Relaxed surfaces of Hf2MgTi3N6 (C2/m)

Miller indices refer to the conventional cell with roughly a = 5.3 Å, b = 9.2 Å, c = 5.3 Å, beta = 109.5°. A slab's termination, or an adsorbate's site, needn't be the most stable one. Unless it was free, the lattice is the bulk crystal's, which may come from another functional.

A (10-1) slab (10 Hf, 5 Mg, 30 N and 15 Ti atoms), relaxed in r2SCAN:
60
Lattice="6.1526 0 0 0 9.2335 0 0 0 23.7783" pbc="T T F"
N 1.572 0 7.448
N 4.563 0 7.508
N 4.546 3.07 7.515
Mg 6.14 4.617 7.48
N 4.546 6.164 7.515
Hf 0.011 1.546 7.6
N 1.587 3.078 7.556
N 1.587 6.156 7.556
Hf 0.011 7.687 7.6
Ti 3.043 1.494 7.706
Ti 3.024 4.617 7.666
Ti 3.043 7.739 7.706
Ti 1.529 0 9.682
Mg 4.625 0 9.72
N 0.026 1.525 9.703
N 3.047 1.527 9.684
Hf 4.639 3.091 9.73
Ti 1.509 3.172 9.748
N 0.026 4.617 9.704
N 3.046 4.617 9.698
Ti 1.509 6.061 9.748
Hf 4.639 6.142 9.73
N 0.026 7.709 9.703
N 3.047 7.707 9.684
N 1.518 3.094 11.847
N 1.518 6.139 11.847
N 1.511 0 11.916
N 4.652 0 11.863
Ti 0.005 1.463 11.889
Hf 3.082 1.527 11.889
N 4.646 3.094 11.931
Ti 0.005 4.617 11.889
Mg 3.082 4.617 11.889
N 4.646 6.139 11.931
Hf 3.082 7.707 11.889
Ti 0.005 7.77 11.889
Hf 1.525 3.091 14.049
Ti 4.655 3.172 14.03
Hf 1.525 6.142 14.049
Ti 4.655 6.061 14.03
Mg 1.539 0 14.058
Ti 4.635 0 14.097
N 3.116 1.527 14.094
N 6.138 1.525 14.076
N 3.118 4.617 14.08
N 6.138 4.617 14.075
N 3.116 7.707 14.094
N 6.138 7.709 14.076
Ti 3.12 1.494 16.072
Ti 3.139 4.617 16.112
Ti 3.12 7.739 16.072
Hf 0 1.546 16.179
N 4.576 3.078 16.222
N 4.576 6.156 16.222
Hf 0 7.687 16.179
N 1.6 0 16.27
N 4.592 0 16.33
N 1.618 3.07 16.263
Mg 0.024 4.617 16.298
N 1.618 6.164 16.263

A (131) slab (10 Hf, 5 Mg, 30 N and 15 Ti atoms), relaxed in r2SCAN:
60
Lattice="6.8828 0 0 2.7618 8.2587 0 0 0 23.7974" pbc="T T F"
N 3.811 1.051 7.529
N 6.488 2.391 7.5
N 2.459 3.797 7.487
N 5.113 5.13 7.526
N 7.971 6.559 7.542
Mg 5.858 7.227 7.488
N 3.739 7.887 7.527
Hf 1.74 1.702 7.608
Hf 7.239 4.492 7.603
Ti 5.777 0.32 7.72
Ti 4.455 3.083 7.708
Ti 3.097 5.833 7.677
N 5.84 0.355 9.708
Ti 3.812 0.951 9.709
N 1.74 1.743 9.71
Mg 6.542 2.402 9.725
N 4.452 3.07 9.673
Ti 2.372 3.797 9.721
N 7.256 4.454 9.689
N 3.071 5.829 9.693
Hf 3.808 7.915 9.739
Hf 5.205 5.199 9.751
Ti 7.886 6.562 9.753
N 5.893 7.252 9.751
Ti 7.293 4.474 11.792
Hf 5.839 0.338 11.885
N 3.734 1.013 11.907
Ti 1.722 1.722 11.899
N 6.593 2.43 11.89
Hf 4.489 3.105 11.913
N 2.397 3.801 11.859
N 5.183 5.198 11.934
Mg 3.103 5.851 11.899
N 7.906 6.504 11.863
N 3.81 7.901 11.938
Ti 5.797 7.228 12.005
N 7.196 4.45 14.046
Ti 5.203 5.14 14.044
Hf 7.884 6.503 14.046
N 5.875 0.373 14.125
Mg 3.786 1.041 14.073
N 1.704 1.7 14.088
Ti 6.515 2.493 14.088
N 4.487 3.088 14.09
Hf 2.398 3.787 14.059
N 3.136 5.873 14.104
N 5.833 7.248 14.108
Ti 3.834 7.905 14.076
Ti 5.872 0.361 16.09
Ti 4.551 3.123 16.078
Ti 3.109 5.869 16.12
Hf 1.704 1.742 16.19
Hf 5.85 7.21 16.194
N 3.84 1.053 16.297
N 6.516 2.393 16.269
N 2.467 3.815 16.27
Mg 7.232 4.475 16.309
N 5.119 5.142 16.255
N 7.976 6.572 16.271
N 3.748 7.905 16.31
